Relaxed structures from a DFT study of these cases:
- a 2-atom Mo cluster on bare cubic TaN(100), distorted
- a single Mo adatom on bare cubic TaN(100), distorted
- a 3-atom Mo cluster on bare cubic TaN(100), distorted
- a 4-atom Mo cluster on bare cubic TaN(100), distorted
- a 5-atom Mo cluster on bare cubic TaN(100), distorted
- a 6-atom Mo cluster on bare cubic TaN(100), distorted

They can include metastable forms and reference structures, such as a clean host or a free molecule. Learned potentials proposed many of the starting structures, and made any amorphous part.

A slab (Mo5N48Ta48, net moment 0.4 μB), relaxed in r2SCAN+rVV10 with the first 32 atoms held:
101
Lattice="12.4087 0 0 0 12.4087 0 0 0 23.4" pbc="T T F"
N 0 0 2
N 3.102 0 2
N 6.204 0 2
N 9.307 0 2
Ta 1.551 1.551 2
Ta 4.653 1.551 2
Ta 7.755 1.551 2
Ta 10.858 1.551 2
N 0 3.102 2
N 3.102 3.102 2
N 6.204 3.102 2
N 9.307 3.102 2
Ta 1.551 4.653 2
Ta 4.653 4.653 2
Ta 7.755 4.653 2
Ta 10.858 4.653 2
N 0 6.204 2
N 3.102 6.204 2
N 6.204 6.204 2
N 9.307 6.204 2
Ta 1.551 7.755 2
Ta 4.653 7.755 2
Ta 7.755 7.755 2
Ta 10.858 7.755 2
N 0 9.306 2
N 3.102 9.306 2
N 6.204 9.306 2
N 9.307 9.306 2
Ta 1.551 10.858 2
Ta 4.653 10.858 2
Ta 7.755 10.858 2
Ta 10.858 10.858 2
Ta 2.938 0.017 4.119
N 10.831 1.363 4.128
N 1.536 1.726 4.137
N 7.798 1.719 4.144
Ta 3.259 3.082 4.144
Ta 6.035 3.05 4.104
Ta 9.484 3.102 4.149
N 7.746 4.48 4.145
N 4.67 4.798 4.078
N 10.85 4.841 4.111
Ta 2.939 6.2 4.128
Ta 6.39 6.23 4.115
Ta 9.111 6.208 4.145
N 4.639 7.592 4.148
N 10.838 7.583 4.111
N 1.579 7.933 4.145
Ta 3.279 9.313 4.115
Ta 9.489 9.315 4.143
N 7.765 10.674 4.136
N 4.649 11.038 4.117
N 10.849 11.045 4.11
Ta 9.125 12.394 4.149
N 4.615 1.366 4.219
Ta 12.268 3.106 4.212
N 1.541 4.487 4.156
N 7.801 7.945 4.173
Ta 12.28 9.305 4.213
N 1.569 10.68 4.157
Ta 6.332 0.015 4.255
Ta 0.134 6.219 4.253
Ta 6.098 9.289 4.269
Ta 0.115 12.399 4.264
Ta 10.924 1.535 6.219
N 6.245 3.148 6.228
Ta 10.934 4.666 6.207
N 6.173 6.135 6.225
Ta 10.903 7.77 6.202
Ta 4.716 10.759 6.219
Ta 1.454 10.928 6.243
Ta 7.719 10.923 6.229
Ta 10.946 10.884 6.216
Ta 1.433 1.43 6.289
Ta 7.635 1.488 6.33
N 3.047 3.061 6.26
Ta 4.639 4.616 6.3
N 3.119 6.221 6.255
Ta 1.434 7.672 6.316
Ta 4.774 1.449 6.43
N 9.342 3.105 6.39
Ta 1.385 4.727 6.356
Ta 7.864 4.696 6.401
N 9.338 6.24 6.392
Ta 4.767 7.847 6.356
Ta 7.611 7.764 6.408
N 3.1 9.309 6.368
N 9.322 9.311 6.404
N 3.107 12.368 6.384
N 9.307 0.01 6.463
N 0.012 3.095 6.567
N 0.027 9.31 6.603
N 12.299 6.227 6.7
N 6.284 9.385 6.669
N 6.165 12.304 6.652
N 12.346 12.394 6.785
Mo 3.288 3.349 8.288
Mo 5.975 3.305 8.273
Mo 3.333 5.964 8.304
Mo 5.997 5.967 8.273
Mo 4.613 4.616 9.888

A slab (Mo5N48Ta48), relaxed in RPBE with the first 32 atoms held:
101
Lattice="12.4087 0 0 0 12.4087 0 0 0 23.4" pbc="T T F"
N 0 0 2
N 3.102 0 2
N 6.204 0 2
N 9.307 0 2
Ta 1.551 1.551 2
Ta 4.653 1.551 2
Ta 7.755 1.551 2
Ta 10.858 1.551 2
N 0 3.102 2
N 3.102 3.102 2
N 6.204 3.102 2
N 9.307 3.102 2
Ta 1.551 4.653 2
Ta 4.653 4.653 2
Ta 7.755 4.653 2
Ta 10.858 4.653 2
N 0 6.204 2
N 3.102 6.204 2
N 6.204 6.204 2
N 9.307 6.204 2
Ta 1.551 7.755 2
Ta 4.653 7.755 2
Ta 7.755 7.755 2
Ta 10.858 7.755 2
N 0 9.306 2
N 3.102 9.306 2
N 6.204 9.306 2
N 9.307 9.306 2
Ta 1.551 10.858 2
Ta 4.653 10.858 2
Ta 7.755 10.858 2
Ta 10.858 10.858 2
N 4.663 4.796 4.125
Ta 2.974 0.006 4.191
N 4.647 1.379 4.231
N 10.852 1.377 4.161
N 1.548 1.701 4.183
N 7.775 1.7 4.18
Ta 3.247 3.079 4.168
Ta 6.066 3.071 4.158
Ta 9.45 3.092 4.202
Ta 12.301 3.098 4.245
N 1.556 4.496 4.201
N 7.751 4.488 4.207
N 10.857 4.81 4.154
Ta 2.96 6.202 4.175
Ta 6.362 6.216 4.173
Ta 9.149 6.2 4.232
N 4.652 7.601 4.199
N 10.845 7.584 4.157
N 1.565 7.909 4.194
N 7.785 7.925 4.178
Ta 3.246 9.302 4.171
Ta 9.466 9.307 4.185
Ta 12.29 9.291 4.245
N 1.553 10.689 4.168
N 7.769 10.684 4.167
N 4.657 11.011 4.155
N 10.863 11.018 4.163
Ta 9.166 12.394 4.215
Ta 6.326 0.009 4.289
Ta 0.127 6.207 4.289
Ta 6.096 9.285 4.3
Ta 0.11 12.399 4.302
Ta 10.91 1.518 6.298
N 3.058 3.065 6.327
N 6.24 3.095 6.33
Ta 10.897 4.681 6.294
N 3.113 6.213 6.338
N 6.182 6.174 6.338
Ta 10.901 7.757 6.293
Ta 4.721 10.808 6.302
Ta 1.485 10.916 6.308
Ta 7.724 10.884 6.307
Ta 10.932 10.893 6.309
Ta 1.462 1.461 6.386
Ta 7.718 1.48 6.401
Ta 4.651 4.616 6.384
Ta 1.463 7.692 6.409
Ta 7.718 7.728 6.428
Ta 4.718 1.427 6.499
N 9.344 3.083 6.514
Ta 1.402 4.712 6.457
Ta 7.86 4.676 6.482
Ta 4.711 7.864 6.46
N 3.088 9.321 6.475
N 9.332 9.313 6.528
N 3.107 12.364 6.542
N 9.35 6.232 6.583
N 9.318 12.392 6.627
N 12.394 3.093 6.655
N 0.014 9.313 6.703
N 6.268 9.342 6.728
N 12.324 6.222 6.817
N 6.202 12.335 6.769
N 12.377 12.393 6.89
Mo 3.301 3.309 8.403
Mo 5.987 3.301 8.4
Mo 3.343 5.979 8.417
Mo 5.985 5.967 8.407
Mo 4.598 4.591 10.045

A slab (Mo6N48Ta48), relaxed in PBEsol with the first 32 atoms held:
102
Lattice="12.4087 0 0 0 12.4087 0 0 0 23.4" pbc="T T F"
N 0 0 2
N 3.102 0 2
N 6.204 0 2
N 9.307 0 2
Ta 1.551 1.551 2
Ta 4.653 1.551 2
Ta 7.755 1.551 2
Ta 10.858 1.551 2
N 0 3.102 2
N 3.102 3.102 2
N 6.204 3.102 2
N 9.307 3.102 2
Ta 1.551 4.653 2
Ta 4.653 4.653 2
Ta 7.755 4.653 2
Ta 10.858 4.653 2
N 0 6.204 2
N 3.102 6.204 2
N 6.204 6.204 2
N 9.307 6.204 2
Ta 1.551 7.755 2
Ta 4.653 7.755 2
Ta 7.755 7.755 2
Ta 10.858 7.755 2
N 0 9.306 2
N 3.102 9.306 2
N 6.204 9.306 2
N 9.307 9.306 2
Ta 1.551 10.858 2
Ta 4.653 10.858 2
Ta 7.755 10.858 2
Ta 10.858 10.858 2
N 4.65 1.377 4.079
N 10.868 1.4 4.123
N 1.572 1.693 4.134
N 7.745 1.718 4.131
Ta 3.247 3.102 4.061
Ta 6.067 3.102 4.074
N 1.571 4.511 4.134
N 7.744 4.486 4.131
N 4.651 4.827 4.079
N 10.869 4.804 4.123
Ta 6.356 6.214 4.141
N 10.846 7.583 4.123
N 1.551 7.924 4.122
N 7.782 7.909 4.126
N 1.55 10.689 4.122
N 7.782 10.703 4.127
N 10.846 11.03 4.123
Ta 6.356 12.399 4.14
Ta 9.157 0.013 4.178
Ta 9.434 3.102 4.197
Ta 12.312 3.102 4.208
Ta 0.133 6.21 4.197
Ta 2.97 6.223 4.16
Ta 9.157 6.191 4.178
N 4.668 7.606 4.176
Ta 3.247 9.307 4.164
Ta 6.088 9.306 4.233
Ta 9.458 9.307 4.157
Ta 12.276 9.306 4.174
N 4.669 11.008 4.177
Ta 0.133 12.403 4.197
Ta 2.97 12.389 4.16
Ta 4.672 1.616 6.219
Ta 10.871 1.552 6.221
N 3.007 3.102 6.191
Ta 4.672 4.589 6.219
Ta 10.87 4.652 6.221
Ta 1.482 7.74 6.245
Ta 10.899 7.752 6.212
Ta 1.483 10.872 6.245
Ta 10.899 10.861 6.212
N 6.224 0.01 6.3
Ta 1.424 1.482 6.3
Ta 7.876 1.568 6.291
N 6.293 3.102 6.28
Ta 7.876 4.636 6.291
Ta 1.425 4.722 6.301
N 6.224 6.194 6.3
Ta 7.745 7.809 6.265
Ta 7.745 10.803 6.265
N 3.111 6.227 6.373
Ta 4.697 7.869 6.356
N 3.064 9.307 6.441
Ta 4.697 10.745 6.356
N 3.111 12.386 6.373
N 12.399 3.102 6.534
N 9.329 6.245 6.479
N 9.343 9.306 6.494
N 9.329 12.368 6.479
N 9.366 3.102 6.571
N 12.347 6.226 6.601
N 6.26 9.306 6.613
N 12.405 9.306 6.565
N 12.347 12.386 6.601
Mo 3.264 3.103 8.165
Mo 5.939 0.36 8.267
Mo 3.604 0.483 8.323
Mo 5.694 3.102 8.264
Mo 3.603 5.721 8.323
Mo 5.939 5.844 8.267

A slab (Mo6N48Ta48), relaxed in PBEsol with the first 32 atoms held:
102
Lattice="12.4087 0 0 0 12.4087 0 0 0 23.4" pbc="T T F"
N 0 0 2
N 3.102 0 2
N 6.204 0 2
N 9.307 0 2
Ta 1.551 1.551 2
Ta 4.653 1.551 2
Ta 7.755 1.551 2
Ta 10.858 1.551 2
N 0 3.102 2
N 3.102 3.102 2
N 6.204 3.102 2
N 9.307 3.102 2
Ta 1.551 4.653 2
Ta 4.653 4.653 2
Ta 7.755 4.653 2
Ta 10.858 4.653 2
N 0 6.204 2
N 3.102 6.204 2
N 6.204 6.204 2
N 9.307 6.204 2
Ta 1.551 7.755 2
Ta 4.653 7.755 2
Ta 7.755 7.755 2
Ta 10.858 7.755 2
N 0 9.306 2
N 3.102 9.306 2
N 6.204 9.306 2
N 9.307 9.306 2
Ta 1.551 10.858 2
Ta 4.653 10.858 2
Ta 7.755 10.858 2
Ta 10.858 10.858 2
Ta 2.92 0 4.085
Ta 6.387 -0.001 4.085
N 4.654 1.401 4.067
N 10.862 1.392 4.116
N 1.548 1.723 4.141
N 7.761 1.721 4.143
Ta 3.253 3.13 4.102
Ta 6.055 3.128 4.102
N 1.551 4.495 4.131
N 7.762 4.493 4.128
N 10.853 4.83 4.125
N 10.854 7.578 4.125
N 1.55 7.913 4.131
N 7.76 7.915 4.128
Ta 3.253 9.278 4.102
Ta 6.054 9.281 4.102
N 1.549 10.685 4.141
N 7.761 10.687 4.143
N 4.653 11.008 4.067
N 10.861 11.016 4.116
Ta 0.137 -0.001 4.217
Ta 9.173 0 4.218
Ta 9.448 3.113 4.169
Ta 12.274 3.114 4.173
N 4.654 4.804 4.248
Ta 0.133 6.204 4.215
Ta 2.993 6.204 4.183
Ta 6.315 6.204 4.195
Ta 9.167 6.205 4.21
N 4.654 7.605 4.248
Ta 9.447 9.294 4.169
Ta 12.274 9.295 4.173
N 3.077 0.001 6.222
N 6.229 -0.001 6.219
Ta 4.65 1.527 6.225
Ta 10.86 1.53 6.213
Ta 10.874 4.673 6.217
Ta 10.873 7.734 6.217
Ta 4.648 10.882 6.225
Ta 10.859 10.878 6.213
Ta 1.439 1.497 6.304
Ta 7.88 1.493 6.303
N 3.077 3.1 6.266
N 6.236 3.082 6.267
Ta 1.5 4.731 6.262
Ta 7.773 4.729 6.261
Ta 1.5 7.678 6.262
Ta 7.776 7.68 6.261
N 3.076 9.308 6.266
N 6.236 9.327 6.268
Ta 1.44 10.911 6.303
Ta 7.881 10.915 6.304
N 9.317 3.117 6.479
N 12.402 3.107 6.498
Ta 4.669 4.714 6.498
N 3.105 6.204 6.489
N 6.206 6.206 6.53
Ta 4.667 7.695 6.497
N 9.318 9.291 6.48
N 12.401 9.302 6.497
N 9.393 0 6.62
N 12.335 -0.001 6.616
N 9.333 6.204 6.598
N 12.371 6.205 6.643
Mo 3.453 0 8.201
Mo 3.446 2.784 8.234
Mo 5.858 2.775 8.235
Mo 3.447 9.624 8.234
Mo 5.859 9.634 8.235
Mo 5.87 12.407 8.197

A slab (Mo6N48Ta48), relaxed in PBEsol with the first 32 atoms held:
102
Lattice="12.4087 0 0 0 12.4087 0 0 0 23.4" pbc="T T F"
N 0 0 2
N 3.102 0 2
N 6.204 0 2
N 9.307 0 2
Ta 1.551 1.551 2
Ta 4.653 1.551 2
Ta 7.755 1.551 2
Ta 10.858 1.551 2
N 0 3.102 2
N 3.102 3.102 2
N 6.204 3.102 2
N 9.307 3.102 2
Ta 1.551 4.653 2
Ta 4.653 4.653 2
Ta 7.755 4.653 2
Ta 10.858 4.653 2
N 0 6.204 2
N 3.102 6.204 2
N 6.204 6.204 2
N 9.307 6.204 2
Ta 1.551 7.755 2
Ta 4.653 7.755 2
Ta 7.755 7.755 2
Ta 10.858 7.755 2
N 0 9.306 2
N 3.102 9.306 2
N 6.204 9.306 2
N 9.307 9.306 2
Ta 1.551 10.858 2
Ta 4.653 10.858 2
Ta 7.755 10.858 2
Ta 10.858 10.858 2
N 4.651 1.377 4.076
N 10.867 1.392 4.122
N 1.564 1.693 4.134
N 7.748 1.726 4.126
Ta 3.238 3.102 4.06
Ta 6.065 3.102 4.069
N 1.564 4.511 4.134
N 7.748 4.478 4.126
N 4.651 4.827 4.076
N 10.867 4.812 4.122
Ta 6.364 6.215 4.14
N 10.841 7.578 4.124
N 1.556 7.927 4.128
N 7.787 7.914 4.133
Ta 3.249 9.306 4.142
N 1.556 10.686 4.129
N 7.787 10.699 4.133
N 10.841 11.034 4.124
Ta 6.364 12.398 4.14
Ta 9.15 0.013 4.175
Ta 9.447 3.102 4.192
Ta 12.303 3.102 4.215
Ta 0.128 6.215 4.213
Ta 2.974 6.224 4.159
Ta 9.15 6.191 4.175
N 4.672 7.604 4.177
Ta 9.465 9.306 4.157
Ta 12.277 9.306 4.177
N 4.671 11.008 4.176
Ta 0.128 12.398 4.213
Ta 2.974 12.389 4.159
Ta 6.1 9.306 4.259
Ta 10.888 1.539 6.22
Ta 4.677 1.617 6.215
N 3.008 3.102 6.186
Ta 4.677 4.587 6.215
Ta 10.888 4.665 6.22
Ta 10.907 7.741 6.212
Ta 10.907 10.872 6.212
N 6.22 0.009 6.301
Ta 1.42 1.47 6.302
Ta 7.871 1.563 6.285
N 6.296 3.102 6.275
Ta 7.871 4.64 6.285
Ta 1.419 4.734 6.302
N 6.22 6.195 6.301
Ta 1.463 7.718 6.251
Ta 7.727 7.816 6.274
Ta 7.727 10.797 6.274
Ta 1.462 10.895 6.251
N 3.118 6.231 6.368
Ta 4.719 7.881 6.352
N 3.075 9.306 6.398
Ta 4.719 10.731 6.352
N 3.119 12.382 6.368
N 9.371 3.102 6.547
N 12.405 3.102 6.527
N 9.322 6.247 6.47
N 9.347 9.306 6.471
N 9.322 12.366 6.47
N 12.341 6.224 6.647
N 0.004 9.306 6.558
N 12.341 12.389 6.647
N 6.267 9.306 6.665
Mo 3.253 3.102 8.16
Mo 5.943 0.376 8.271
Mo 3.605 0.495 8.322
Mo 5.69 3.102 8.261
Mo 3.606 5.709 8.322
Mo 5.943 5.828 8.271

A slab (Mo6N48Ta48), relaxed in PBEsol with the first 32 atoms held:
102
Lattice="12.4087 0 0 0 12.4087 0 0 0 23.4" pbc="T T F"
N 0 0 2
N 3.102 0 2
N 6.204 0 2
N 9.307 0 2
Ta 1.551 1.551 2
Ta 4.653 1.551 2
Ta 7.755 1.551 2
Ta 10.858 1.551 2
N 0 3.102 2
N 3.102 3.102 2
N 6.204 3.102 2
N 9.307 3.102 2
Ta 1.551 4.653 2
Ta 4.653 4.653 2
Ta 7.755 4.653 2
Ta 10.858 4.653 2
N 0 6.204 2
N 3.102 6.204 2
N 6.204 6.204 2
N 9.307 6.204 2
Ta 1.551 7.755 2
Ta 4.653 7.755 2
Ta 7.755 7.755 2
Ta 10.858 7.755 2
N 0 9.306 2
N 3.102 9.306 2
N 6.204 9.306 2
N 9.307 9.306 2
Ta 1.551 10.858 2
Ta 4.653 10.858 2
Ta 7.755 10.858 2
Ta 10.858 10.858 2
Ta 2.969 0 4.145
Ta 9.166 0.017 4.139
N 4.654 1.394 4.141
N 1.566 1.702 4.135
N 7.771 1.724 4.138
Ta 3.263 3.101 4.129
Ta 9.49 3.084 4.109
Ta 12.241 3.086 4.108
N 1.559 4.502 4.077
N 7.778 4.495 4.116
Ta 0.154 6.217 4.108
Ta 2.958 6.22 4.137
Ta 9.162 6.229 4.14
N 4.666 7.596 4.131
N 10.861 7.602 4.136
N 7.762 7.936 4.12
Ta 9.465 9.308 4.147
N 1.573 10.684 4.106
N 7.775 10.701 4.116
N 4.661 11.036 4.115
N 10.848 11.023 4.104
Ta 0.144 0.004 4.193
Ta 6.336 0.021 4.214
N 10.864 1.38 4.183
Ta 6.09 3.098 4.226
N 4.661 4.811 4.158
N 10.858 4.804 4.165
Ta 6.318 6.201 4.205
N 1.568 7.925 4.173
Ta 3.256 9.297 4.152
Ta 6.086 9.319 4.204
Ta 12.296 9.298 4.208
N 0.016 3.129 6.19
Ta 7.7 4.708 6.227
N 12.396 6.193 6.228
Ta 7.695 7.771 6.201
Ta 4.705 10.839 6.204
Ta 10.911 10.811 6.191
Ta 1.523 10.896 6.196
Ta 7.684 10.869 6.201
Ta 1.513 1.438 6.329
Ta 7.715 1.502 6.261
Ta 4.749 1.577 6.29
N 3.109 3.075 6.259
N 9.296 3.11 6.262
Ta 1.572 4.665 6.273
N 3.153 6.24 6.277
Ta 4.722 7.841 6.269
Ta 10.903 7.822 6.29
Ta 4.791 4.619 6.351
Ta 10.709 4.803 6.431
N 9.249 6.311 6.398
Ta 1.505 7.824 6.387
N 3.102 9.346 6.439
N 9.306 12.342 6.383
N 3.129 12.384 6.422
Ta 10.88 1.474 6.453
N 9.297 9.322 6.457
N 6.3 3.098 6.571
N 6.189 6.239 6.569
N 6.233 9.333 6.644
N 0.035 9.359 6.569
N 12.38 12.345 6.552
N 6.187 12.399 6.625
Mo 9.841 3.051 8.208
Mo 0.008 3.312 8.2
Mo 0.188 5.981 8.245
Mo 2.825 3.312 8.285
Mo 2.888 5.897 8.289
Mo 1.476 4.58 9.822

A slab (Mo6N48Ta48), relaxed in PBEsol with the first 32 atoms held:
102
Lattice="12.4087 0 0 0 12.4087 0 0 0 23.4" pbc="T T F"
N 0 0 2
N 3.102 0 2
N 6.204 0 2
N 9.307 0 2
Ta 1.551 1.551 2
Ta 4.653 1.551 2
Ta 7.755 1.551 2
Ta 10.858 1.551 2
N 0 3.102 2
N 3.102 3.102 2
N 6.204 3.102 2
N 9.307 3.102 2
Ta 1.551 4.653 2
Ta 4.653 4.653 2
Ta 7.755 4.653 2
Ta 10.858 4.653 2
N 0 6.204 2
N 3.102 6.204 2
N 6.204 6.204 2
N 9.307 6.204 2
Ta 1.551 7.755 2
Ta 4.653 7.755 2
Ta 7.755 7.755 2
Ta 10.858 7.755 2
N 0 9.306 2
N 3.102 9.306 2
N 6.204 9.306 2
N 9.307 9.306 2
Ta 1.551 10.858 2
Ta 4.653 10.858 2
Ta 7.755 10.858 2
Ta 10.858 10.858 2
Ta 6.294 0.003 4.098
N 10.843 1.389 4.138
N 1.579 1.715 4.111
N 7.781 1.708 4.054
Ta 3.262 3.104 4.123
Ta 9.466 3.13 4.122
N 1.541 4.488 4.116
N 4.658 4.824 4.086
N 10.88 4.819 4.124
Ta 2.951 6.209 4.106
N 4.635 7.599 4.089
N 10.854 7.598 4.125
N 1.561 7.918 4.112
N 7.791 7.905 4.109
Ta 3.256 9.319 4.12
Ta 9.486 9.322 4.121
N 1.558 10.707 4.099
N 7.749 10.687 4.058
Ta 9.18 12.384 4.081
Ta 0.113 0.007 4.204
Ta 3.017 0.002 4.172
N 4.666 1.437 4.178
Ta 12.267 3.091 4.203
N 7.779 4.531 4.234
Ta 0.108 6.211 4.224
Ta 6.353 6.219 4.175
Ta 9.165 6.19 4.176
Ta 12.272 9.302 4.197
N 4.67 10.991 4.165
N 10.879 11.019 4.16
Ta 6.132 3.121 4.274
Ta 6.088 9.303 4.279
Ta 1.542 1.499 6.19
Ta 7.845 1.5 6.191
Ta 1.452 4.707 6.194
Ta 4.623 4.708 6.242
Ta 1.448 7.711 6.191
Ta 7.782 10.821 6.202
Ta 1.521 10.929 6.176
N 9.416 12.375 6.228
N 6.124 0.017 6.252
Ta 11.013 1.544 6.326
N 9.314 3.136 6.283
Ta 10.878 4.722 6.26
Ta 7.783 7.706 6.253
Ta 10.918 7.739 6.267
Ta 4.628 7.79 6.3
N 2.965 9.314 6.285
N 9.369 9.31 6.288
Ta 11.026 10.886 6.344
N 3.154 0.015 6.375
N 3.066 3.108 6.372
N 9.255 6.128 6.415
N 3.048 6.23 6.406
Ta 4.849 1.847 6.472
N 0.061 3.126 6.521
Ta 7.483 4.448 6.506
N 6.206 6.245 6.454
N 0.049 9.29 6.536
Ta 4.722 10.679 6.503
N 0.055 0.022 6.629
N 12.377 6.204 6.663
N 5.666 3.651 7.561
N 5.127 9.053 7.731
Mo 9.013 12.347 8.225
Mo 6.55 12.369 8.219
Mo 9.317 2.653 8.255
Mo 9.3 9.728 8.259
Mo 6.774 9.866 8.351
Mo 6.917 2.452 8.467

A slab (Mo6N48Ta48, net moment 5 μB), relaxed in r2SCAN+rVV10 with the first 32 atoms held:
102
Lattice="12.4087 0 0 0 12.4087 0 0 0 23.4" pbc="T T F"
N 0 0 2
N 3.102 0 2
N 6.204 0 2
N 9.307 0 2
Ta 1.551 1.551 2
Ta 4.653 1.551 2
Ta 7.755 1.551 2
Ta 10.858 1.551 2
N 0 3.102 2
N 3.102 3.102 2
N 6.204 3.102 2
N 9.307 3.102 2
Ta 1.551 4.653 2
Ta 4.653 4.653 2
Ta 7.755 4.653 2
Ta 10.858 4.653 2
N 0 6.204 2
N 3.102 6.204 2
N 6.204 6.204 2
N 9.307 6.204 2
Ta 1.551 7.755 2
Ta 4.653 7.755 2
Ta 7.755 7.755 2
Ta 10.858 7.755 2
N 0 9.306 2
N 3.102 9.306 2
N 6.204 9.306 2
N 9.307 9.306 2
Ta 1.551 10.858 2
Ta 4.653 10.858 2
Ta 7.755 10.858 2
Ta 10.858 10.858 2
N 10.86 1.401 4.117
N 4.657 1.536 4.068
N 1.596 1.767 4.138
N 7.7 1.768 4.144
Ta 6.026 3.31 4.148
N 7.77 4.633 4.115
N 10.812 4.803 4.118
Ta 6.083 6.201 4.149
N 10.815 7.603 4.111
N 7.757 7.775 4.13
Ta 6.022 9.102 4.147
N 1.598 10.634 4.144
N 7.699 10.637 4.149
N 4.656 10.876 4.069
N 10.857 10.996 4.123
Ta 2.912 12.405 4.063
Ta 6.4 12.406 4.066
Ta 9.448 3.126 4.154
Ta 12.265 3.139 4.165
Ta 3.28 3.314 4.155
N 1.565 4.655 4.179
Ta 3.253 6.206 4.16
N 1.568 7.751 4.182
Ta 3.279 9.096 4.155
Ta 9.437 9.273 4.158
Ta 12.272 9.263 4.167
Ta 0.027 6.204 4.348
Ta 0.164 12.404 4.253
Ta 9.129 12.405 4.25
Ta 9.226 6.208 4.413
N 4.661 4.794 4.925
N 4.664 7.613 4.924
N 3.114 -0.001 6.189
N 6.194 -0.001 6.187
Ta 10.87 1.503 6.215
Ta 10.871 10.906 6.221
Ta 1.44 1.473 6.328
Ta 7.876 1.477 6.329
Ta 4.654 1.577 6.293
N 3.036 3.102 6.342
Ta 10.929 4.745 6.303
Ta 1.436 4.77 6.345
Ta 7.755 4.766 6.333
Ta 1.438 7.637 6.347
Ta 7.765 7.648 6.333
Ta 10.93 7.668 6.303
N 3.037 9.303 6.345
Ta 4.655 10.83 6.294
Ta 1.439 10.931 6.332
Ta 7.875 10.932 6.331
N 6.255 3.107 6.351
N 9.312 3.111 6.429
N 6.254 9.301 6.354
N 9.312 9.296 6.44
N 12.407 3.088 6.487
N 12.407 9.32 6.493
N 9.401 -0.001 6.663
N 12.327 0 6.694
N 3.062 6.204 6.74
N 9.348 6.202 6.754
Ta 4.668 4.746 6.94
N 6.229 6.207 6.901
Ta 4.667 7.666 6.94
N 12.361 6.205 6.996
Mo 3.404 -0.001 8.209
Mo 5.909 0 8.207
Mo 3.415 2.648 8.363
Mo 5.875 2.639 8.371
Mo 3.418 9.762 8.367
Mo 5.877 9.771 8.374

A slab (Mo6N48Ta48, net moment 1.3 μB), relaxed in RPBE with the first 32 atoms held:
102
Lattice="12.4087 0 0 0 12.4087 0 0 0 23.4" pbc="T T F"
N 0 0 2
N 3.102 0 2
N 6.204 0 2
N 9.307 0 2
Ta 1.551 1.551 2
Ta 4.653 1.551 2
Ta 7.755 1.551 2
Ta 10.858 1.551 2
N 0 3.102 2
N 3.102 3.102 2
N 6.204 3.102 2
N 9.307 3.102 2
Ta 1.551 4.653 2
Ta 4.653 4.653 2
Ta 7.755 4.653 2
Ta 10.858 4.653 2
N 0 6.204 2
N 3.102 6.204 2
N 6.204 6.204 2
N 9.307 6.204 2
Ta 1.551 7.755 2
Ta 4.653 7.755 2
Ta 7.755 7.755 2
Ta 10.858 7.755 2
N 0 9.306 2
N 3.102 9.306 2
N 6.204 9.306 2
N 9.307 9.306 2
Ta 1.551 10.858 2
Ta 4.653 10.858 2
Ta 7.755 10.858 2
Ta 10.858 10.858 2
Ta 2.945 0 4.111
Ta 6.366 0 4.114
N 4.654 1.524 4.111
N 4.654 10.884 4.111
N 10.857 1.43 4.167
N 1.624 1.749 4.195
N 7.676 1.748 4.201
Ta 9.388 3.126 4.208
Ta 12.321 3.131 4.212
Ta 3.268 3.299 4.195
Ta 6.038 3.297 4.193
N 1.569 4.671 4.202
N 7.748 4.667 4.181
N 10.835 4.753 4.168
Ta 3.24 6.204 4.175
Ta 6.079 6.204 4.17
N 1.569 7.737 4.202
N 7.748 7.741 4.18
N 10.835 7.655 4.168
Ta 3.268 9.11 4.195
Ta 6.038 9.112 4.193
Ta 9.388 9.282 4.208
Ta 12.321 9.277 4.212
N 1.624 10.659 4.195
N 7.677 10.66 4.201
N 10.858 10.978 4.167
Ta 0.143 0 4.29
Ta 9.158 0 4.288
Ta 0.013 6.204 4.394
Ta 9.268 6.204 4.449
N 4.657 4.797 4.971
N 4.657 7.612 4.971
N 3.08 0 6.289
N 6.219 0 6.286
Ta 10.857 1.511 6.315
Ta 10.858 10.898 6.315
Ta 1.436 1.493 6.421
Ta 7.875 1.489 6.425
Ta 4.649 1.56 6.361
N 3.057 3.116 6.443
N 6.237 3.109 6.448
Ta 7.779 4.75 6.44
Ta 10.888 4.725 6.401
Ta 1.461 4.757 6.437
Ta 1.461 7.651 6.437
Ta 7.779 7.659 6.44
Ta 10.888 7.683 6.401
N 3.057 9.292 6.443
N 6.237 9.3 6.448
Ta 4.649 10.848 6.361
Ta 1.436 10.915 6.421
Ta 7.875 10.919 6.425
N 9.312 3.117 6.577
N 12.397 3.1 6.602
N 9.312 9.292 6.577
N 12.397 9.308 6.602
N 9.39 0 6.791
N 12.329 0 6.793
N 3.056 6.204 6.914
N 9.342 6.204 6.914
Ta 4.655 4.73 7.026
N 6.239 6.204 6.995
N 12.361 6.204 7.049
Ta 4.655 7.678 7.026
Mo 3.419 0 8.329
Mo 5.904 0 8.324
Mo 3.414 2.672 8.49
Mo 5.877 2.666 8.493
Mo 3.414 9.736 8.49
Mo 5.877 9.742 8.493
